Relaxed crystal structures

BeAl2Se4 (Fd-3m), relaxed in r2SCAN:
{"group": "Fd-3m", "origin": 2, "cell": {"a": 10.311}, "sites": [["Be", "8a", 0.125, 0.125, 0.125], ["Al", "16d", 0.5, 0.5, 0.5], ["Se", "32e", 0.2537, 0.2537, 0.2537]]}

BeAlCrSe4 (Imma), relaxed in r2SCAN:
{"group": "Imma", "cell": {"a": 7.283, "b": 7.241, "c": 10.287}, "sites": [["Be", "4e", 0, 0.25, 0.3737], ["Cr", "4a", 0, 0, 0], ["Al", "4d", 0.25, 0.25, 0.75], ["Se", "8h", 0, 0.9931, 0.2456], ["Se", "8i", 0.2567, 0.25, 0.5031]]}

BeAlCrSe4 (Imma), relaxed in PBEsol:
{"group": "Imma", "cell": {"a": 7.231, "b": 7.124, "c": 10.212}, "sites": [["Be", "4e", 0, 0.25, 0.3737], ["Cr", "4a", 0, 0, 0], ["Al", "4d", 0.25, 0.25, 0.75], ["Se", "8h", 0, 0.9955, 0.2437], ["Se", "8i", 0.2568, 0.25, 0.5022]]}

BeAlRhSe4 (Imma), relaxed in r2SCAN:
{"group": "Imma", "cell": {"a": 7.217, "b": 7.259, "c": 10.213}, "sites": [["Be", "4e", 0, 0.25, 0.3698], ["Rh", "4a", 0, 0, 0], ["Al", "4d", 0.25, 0.25, 0.75], ["Se", "8h", 0, 0.9929, 0.2441], ["Se", "8i", 0.2618, 0.25, 0.5043]]}

Be2Mn2Al3Rh5Se16 (P2/m), relaxed in r2SCAN:
{"group": "P2/m", "cell": {"a": 7.305, "b": 7.372, "c": 10.449, "beta": 90.34}, "sites": [["Be", "2n", 0.7428, 0.5, 0.1206], ["Mn", "2m", 0.7497, 0, 0.3758], ["Al", "1a", 0, 0, 0], ["Al", "1f", 0, 0.5, 0.5], ["Al", "1h", 0.5, 0.5, 0.5], ["Rh", "1d", 0.5, 0, 0], ["Rh", "4o", 0.2494, 0.254, 0.2422], ["Se", "4o", 0.7469, 0.2386, 0.9969], ["Se", "2n", 0.0062, 0.5, 0.2512], ["Se", "2n", 0.4895, 0.5, 0.2525], ["Se", "4o", 0.75, 0.268, 0.5193], ["Se", "2m", 0.027, 0, 0.2357], ["Se", "2m", 0.4705, 0, 0.2338]]}

Be2Mn2Al3Ir5Se16 (P2/m), relaxed in r2SCAN:
{"group": "P2/m", "cell": {"a": 7.302, "b": 7.422, "c": 10.474, "beta": 90.57}, "sites": [["Be", "2n", 0.7406, 0.5, 0.1192], ["Mn", "2m", 0.7493, 0, 0.3771], ["Al", "1a", 0, 0, 0], ["Al", "1f", 0, 0.5, 0.5], ["Al", "1h", 0.5, 0.5, 0.5], ["Ir", "1d", 0.5, 0, 0], ["Ir", "4o", 0.248, 0.2533, 0.2431], ["Se", "4o", 0.7463, 0.2372, 0.9953], ["Se", "2n", 0.0079, 0.5, 0.2513], ["Se", "2n", 0.4852, 0.5, 0.2527], ["Se", "4o", 0.7502, 0.2686, 0.5192], ["Se", "2m", 0.0262, 0, 0.2356], ["Se", "2m", 0.4687, 0, 0.2336]]}

CuAl4BSe8 (F-43m), relaxed in r2SCAN:
{"group": "F-43m", "cell": {"a": 10.336}, "sites": [["B", "4a", 0, 0, 0], ["Cu", "4c", 0.25, 0.25, 0.25], ["Al", "16e", 0.6179, 0.6179, 0.6179], ["Se", "16e", 0.8758, 0.8758, 0.8758], ["Se", "16e", 0.3804, 0.3804, 0.3804]]}

BeAl2Se4 (Fd-3m), relaxed in PBEsol:
{"group": "Fd-3m", "origin": 2, "cell": {"a": 10.261}, "sites": [["Be", "8a", 0.125, 0.125, 0.125], ["Al", "16d", 0.5, 0.5, 0.5], ["Se", "32e", 0.2533, 0.2533, 0.2533]]}

Be2Mn2Al3Rh5Se16 (P2), relaxed in r2SCAN:
{"group": "P2", "cell": {"a": 7.381, "b": 7.324, "c": 10.379, "beta": 90.19}, "sites": [["Be", "2e", 0.2564, 0, 0.8708], ["Mn", "2e", 0.2515, 0.5099, 0.6234], ["Al", "1a", 0, 0.5053, 0], ["Al", "2e", 0.249, 0.2502, 0.2403], ["Rh", "1b", 0, 0.008, 0.5], ["Rh", "1c", 0.5, 0.5052, 0], ["Rh", "1d", 0.5, 0.0073, 0.5], ["Rh", "2e", 0.25, 0.7628, 0.243], ["Se", "2e", 0.0064, 0.006, 0.2557], ["Se", "2e", 0.0248, 0.5128, 0.2389], ["Se", "2e", 0.2505, 0.2331, 0.4839], ["Se", "2e", 0.2498, 0.7841, 0.4805], ["Se", "2e", 0.2534, 0.263, 0.9962], ["Se", "2e", 0.254, 0.7427, 0.0013], ["Se", "2e", 0.4727, 0.5113, 0.2366], ["Se", "2e", 0.4907, 0.0053, 0.257]]}
